Relaxed structures from a DFT study of one Sn atom on free-standing monolayer 1H-MoS2 with two S vacancies, one in each face and as close as they can be

They can include metastable forms and reference structures, such as a clean host or a free molecule. Learned potentials proposed many of the starting structures, and made any amorphous part.

A slab (Mo27S52Sn), relaxed in r2SCAN+rVV10:
80
Lattice="14.2758 8.2421 0 -14.2758 8.2421 0 0 0 17" pbc="T T F"
S -4.748 2.741 6.508
S -1.538 2.669 6.523
S 1.538 2.668 6.524
S 4.747 2.741 6.508
S -9.545 5.51 6.518
S -6.351 5.496 6.506
S -3.165 5.472 6.508
S -0.001 5.463 6.519
S 3.163 5.472 6.508
S 6.349 5.496 6.507
S 9.542 5.511 6.518
S -11.196 8.24 6.522
S -7.955 8.246 6.507
S -4.76 8.242 6.505
S -1.586 8.236 6.506
S 1.583 8.236 6.506
S 4.757 8.242 6.505
S 7.952 8.246 6.507
S 11.194 8.241 6.523
S -6.342 10.993 6.506
S -3.159 11.007 6.507
S -0.002 11.002 6.507
S 3.156 11.007 6.507
S 6.339 10.993 6.506
S -1.545 13.817 6.521
S 1.54 13.817 6.522
Mo -1.488 0.859 8.082
Mo 1.488 0.857 8.082
Mo -3.16 3.636 8.064
Mo 0 3.623 8.085
Mo 3.159 3.637 8.064
Mo -6.345 3.662 8.061
Mo 6.342 3.662 8.061
Mo -11.139 6.43 8.083
Mo -7.943 6.414 8.062
Mo -4.756 6.404 8.059
Mo -1.585 6.398 8.063
Mo 1.583 6.398 8.063
Mo 4.754 6.404 8.059
Mo 7.941 6.415 8.063
Mo 11.136 6.431 8.083
Mo -9.547 9.159 8.063
Mo -6.353 9.158 8.059
Mo -3.17 9.164 8.059
Mo -0.001 9.16 8.06
Mo 3.167 9.164 8.059
Mo 6.351 9.158 8.059
Mo 9.545 9.16 8.064
Mo -4.751 11.913 8.062
Mo -1.572 11.93 8.063
Mo 1.568 11.93 8.063
Mo 4.748 11.913 8.062
Mo -0.003 14.767 8.08
S -4.754 2.744 9.613
S -1.563 2.678 9.637
S 1.563 2.677 9.636
S 4.753 2.743 9.614
S -9.529 5.5 9.62
S -6.348 5.496 9.614
S -3.17 5.477 9.615
S -0.001 5.482 9.622
S 3.168 5.477 9.616
S 6.345 5.496 9.614
S 9.527 5.501 9.621
S -7.949 8.247 9.615
S -4.759 8.242 9.611
S -1.588 8.24 9.614
S 1.585 8.24 9.614
S 4.757 8.242 9.611
S 7.946 8.248 9.616
S -11.175 8.256 9.636
S 11.174 8.256 9.636
S -6.343 10.99 9.614
S -3.161 11.001 9.615
S -0.002 10.996 9.613
S 3.157 11.002 9.615
S 6.341 10.99 9.614
S -1.539 13.792 9.635
S 1.535 13.793 9.634
Sn -0.003 0.001 10.495

A slab (Mo27S52Sn), relaxed in r2SCAN+rVV10:
80
Lattice="14.2758 8.2421 0 -14.2758 8.2421 0 0 0 17" pbc="T T F"
S -1.542 2.72 6.515
S 1.538 2.718 6.516
S -4.738 2.756 6.525
S 4.735 2.756 6.526
S -9.551 5.532 6.526
S -6.363 5.519 6.522
S -3.179 5.509 6.511
S -0.001 5.524 6.508
S 3.176 5.508 6.512
S 6.36 5.519 6.523
S 9.549 5.532 6.526
S -11.27 8.27 6.547
S -7.996 8.274 6.531
S -4.787 8.266 6.516
S -1.6 8.263 6.504
S 1.597 8.263 6.504
S 4.785 8.265 6.516
S 7.994 8.274 6.531
S 11.268 8.27 6.547
S -6.356 11.013 6.521
S -3.176 11.016 6.507
S -0.001 11.003 6.494
S 3.175 11.015 6.506
S 6.354 11.013 6.52
S -1.559 13.795 6.518
S 1.558 13.794 6.517
Mo -1.362 0.969 8.087
Mo 1.357 0.966 8.088
Mo -6.337 3.684 8.077
Mo -3.157 3.677 8.07
Mo -0.002 3.695 8.078
Mo 3.153 3.676 8.071
Mo 6.335 3.684 8.078
Mo -7.961 6.436 8.079
Mo -4.768 6.431 8.069
Mo -1.592 6.435 8.063
Mo 1.589 6.434 8.063
Mo 4.765 6.431 8.07
Mo 7.959 6.436 8.079
Mo -9.598 9.183 8.085
Mo -6.378 9.181 8.075
Mo -3.185 9.183 8.063
Mo -0.001 9.174 8.055
Mo 3.182 9.182 8.063
Mo 6.375 9.18 8.075
Mo 9.595 9.183 8.085
Mo -4.754 11.932 8.07
Mo -1.574 11.924 8.052
Mo 1.573 11.923 8.052
Mo 4.752 11.931 8.07
Mo -3.114 14.671 8.086
Mo 0.001 14.716 8.058
Mo 3.112 14.67 8.086
S -4.736 2.768 9.628
S -1.544 2.755 9.647
S 1.54 2.753 9.647
S 4.734 2.767 9.629
S -9.546 5.521 9.63
S -6.355 5.521 9.628
S -3.174 5.514 9.622
S -0.001 5.538 9.625
S 3.171 5.513 9.623
S 6.353 5.521 9.628
S 9.544 5.521 9.631
S -11.282 8.275 9.627
S -7.986 8.271 9.629
S -4.776 8.267 9.622
S -1.593 8.268 9.614
S 1.591 8.267 9.614
S 4.774 8.267 9.622
S 7.983 8.271 9.629
S 11.279 8.276 9.627
S -6.35 11.013 9.628
S -3.164 11.015 9.618
S -0.001 11.001 9.608
S 3.162 11.015 9.618
S 6.348 11.013 9.628
S -1.53 13.771 9.632
S 1.529 13.77 9.632
Sn -0.002 16.402 10.506

A slab (Mo27S52Sn), relaxed in r2SCAN+rVV10:
80
Lattice="14.2758 8.2421 0 -14.2758 8.2421 0 0 0 17" pbc="T T F"
S -1.618 2.669 6.95
S 1.591 2.958 6.916
S -6.301 5.404 6.933
S -3.173 5.444 6.941
S -0.036 5.522 6.949
S 6.285 5.467 6.947
S 3.138 5.74 6.862
S -10.919 8.142 6.916
S -7.737 8.091 6.862
S -4.717 8.187 6.938
S -1.607 8.235 6.936
S 7.866 8.204 6.936
S 11.02 8.17 6.889
S 1.529 8.326 6.933
S 4.732 8.307 6.938
S 9.497 10.922 6.947
S -6.399 10.953 6.947
S -3.239 10.953 6.936
S -0.069 11.007 6.947
S 3.127 11.015 6.941
S 6.328 10.976 6.936
S -1.691 13.702 6.889
S 1.502 13.749 6.95
S 4.763 13.693 6.949
S 4.636 2.677 7.006
S 9.447 5.455 6.95
Sn 0.683 0.394 8.5
Mo 2.858 1.651 8.5
Mo -3.197 3.608 8.5
Mo 6.294 3.635 8.5
Mo -0.087 3.691 8.5
Mo 3.111 4.089 8.5
Mo -7.854 6.321 8.5
Mo -4.742 6.351 8.5
Mo -1.612 6.41 8.5
Mo 7.862 6.381 8.5
Mo 11.044 6.377 8.5
Mo 1.547 6.523 8.5
Mo 4.73 6.492 8.5
Mo -9.18 8.892 8.5
Mo -6.289 9.093 8.5
Mo -3.18 9.13 8.5
Mo 9.45 9.084 8.5
Mo 12.451 9.051 8.5
Mo -0.054 9.189 8.5
Mo 3.129 9.203 8.5
Mo 6.317 9.166 8.5
Mo 7.931 11.844 8.5
Mo -4.82 11.861 8.5
Mo -1.684 11.884 8.5
Mo 1.526 11.912 8.5
Mo 4.745 11.884 8.5
Mo -0.213 14.5 8.5
Mo 3.153 14.564 8.5
S 4.636 2.677 9.994
S 9.447 5.455 10.05
S -1.618 2.669 10.05
S 1.592 2.958 10.084
S -6.301 5.404 10.067
S -3.173 5.444 10.059
S -0.036 5.522 10.051
S 6.285 5.467 10.053
S 3.138 5.74 10.138
S -10.919 8.142 10.084
S -7.737 8.09 10.138
S -4.717 8.187 10.062
S -1.607 8.235 10.064
S 7.866 8.204 10.064
S 11.02 8.17 10.111
S 1.529 8.326 10.067
S 4.732 8.307 10.062
S 9.497 10.922 10.053
S -6.399 10.953 10.053
S -3.239 10.954 10.064
S -0.069 11.007 10.054
S 3.127 11.015 10.059
S 6.328 10.976 10.064
S -1.691 13.702 10.111
S 1.502 13.749 10.05
S 4.763 13.693 10.051
